Relaxed point defects in ZnHf3N2 (P63/mmc)

Each is one defect in a periodic cell, named by the atoms that it adds and removes. Nearby atoms may have rearranged, and its site needn't be the most stable one. Unless it was free, the lattice is the bulk crystal's, which may come from another functional.

One Zn vacancy (Hf54N36Zn17), relaxed in r2SCAN:
107
Lattice="-9.6352 0 0 4.8176 -8.3443 0 0 0 19.0171" pbc="T T T"
Hf -6.405 -5.56 0.025
Hf -3.231 -5.56 0.025
Hf -4.818 -2.799 0.014
Hf -1.595 -2.768 0.025
Hf 1.594 -2.768 0.025
Hf -6.416 0 0.028
Hf -3.219 0 0.028
Hf 0 -0.015 0.058
N -3.212 -7.417 1.337
N 0 -7.412 1.311
N 3.211 -7.417 1.337
N -4.818 -4.683 1.335
N -1.601 -4.64 1.312
N 1.601 -4.64 1.312
N 0 -1.855 1.336
N -6.461 -1.835 1.336
N -3.175 -1.835 1.336
Hf -6.41 -3.706 2.544
Hf -3.226 -3.706 2.544
Hf -4.818 -0.937 2.545
Hf -1.6 -6.492 2.563
Hf 1.599 -6.492 2.563
Hf 0 -3.706 2.565
Hf -4.818 -6.512 2.675
Hf -8.052 -0.918 2.672
Hf -1.583 -0.918 2.672
Zn -1.452 -8.281 4.754
Zn 1.452 -8.281 4.754
Zn 0 -5.553 4.754
Zn -3.052 -5.464 4.754
Zn 3.051 -5.464 4.754
Zn -1.634 -2.963 4.754
Zn 1.634 -2.963 4.754
Zn -4.818 -2.766 4.754
Hf -4.818 -6.512 6.833
Hf -8.052 -0.918 6.836
Hf -1.583 -0.918 6.836
Hf -1.6 -6.492 6.945
Hf 1.599 -6.492 6.945
Hf 0 -3.706 6.944
Hf -6.41 -3.706 6.964
Hf -3.226 -3.706 6.964
Hf -4.818 -0.937 6.964
N -3.212 -7.417 8.171
N 0 -7.412 8.198
N 3.211 -7.417 8.171
N -4.818 -4.683 8.173
N -1.601 -4.64 8.196
N 1.601 -4.64 8.196
N 0 -1.855 8.172
N -6.461 -1.835 8.172
N -3.175 -1.835 8.172
Hf -6.405 -5.56 9.484
Hf -3.231 -5.56 9.484
Hf 0 -5.578 9.515
Hf -4.818 -2.799 9.495
Hf -1.595 -2.768 9.484
Hf 1.594 -2.768 9.484
Hf -6.416 0 9.481
Hf -3.219 0 9.481
Hf 0 -0.015 9.45
N -4.818 -6.485 10.779
N -1.596 -6.509 10.79
N 1.596 -6.509 10.79
N -6.406 -3.722 10.795
N -3.229 -3.722 10.795
N 0 -3.677 10.79
N -8.058 -0.932 10.78
N -4.818 -0.903 10.798
N -1.577 -0.932 10.78
Hf -3.21 -7.418 12.005
Hf 3.21 -7.418 12.005
Hf -1.602 -4.638 12.004
Hf 1.602 -4.638 12.004
Hf -6.424 -1.856 11.992
Hf -3.212 -1.856 11.992
Hf 0 -7.411 12.191
Hf -4.818 -4.64 12.169
Hf 0 -1.861 12.187
Zn -4.818 -7.977 14.263
Zn -2.893 -5.746 14.263
Zn 2.892 -5.746 14.263
Zn 0 -5.163 14.263
Zn -7.698 -2.968 14.263
Zn -1.938 -2.968 14.263
Zn -4.818 -2.431 14.263
Zn -6.749 -0.199 14.263
Zn -2.886 -0.199 14.263
Hf 0 -7.411 16.334
Hf 0 -1.861 16.339
Hf -4.818 -4.64 16.356
Hf -3.21 -7.418 16.521
Hf 3.21 -7.418 16.521
Hf -1.602 -4.638 16.521
Hf 1.602 -4.638 16.521
Hf -6.424 -1.856 16.534
Hf -3.212 -1.856 16.534
N -4.818 -6.485 17.747
N -1.596 -6.509 17.736
N 1.596 -6.509 17.736
N -6.406 -3.722 17.731
N -3.229 -3.722 17.731
N 0 -3.677 17.736
N -8.058 -0.932 17.745
N -4.818 -0.903 17.728
N -1.577 -0.932 17.745
Hf 0 -5.578 19.01
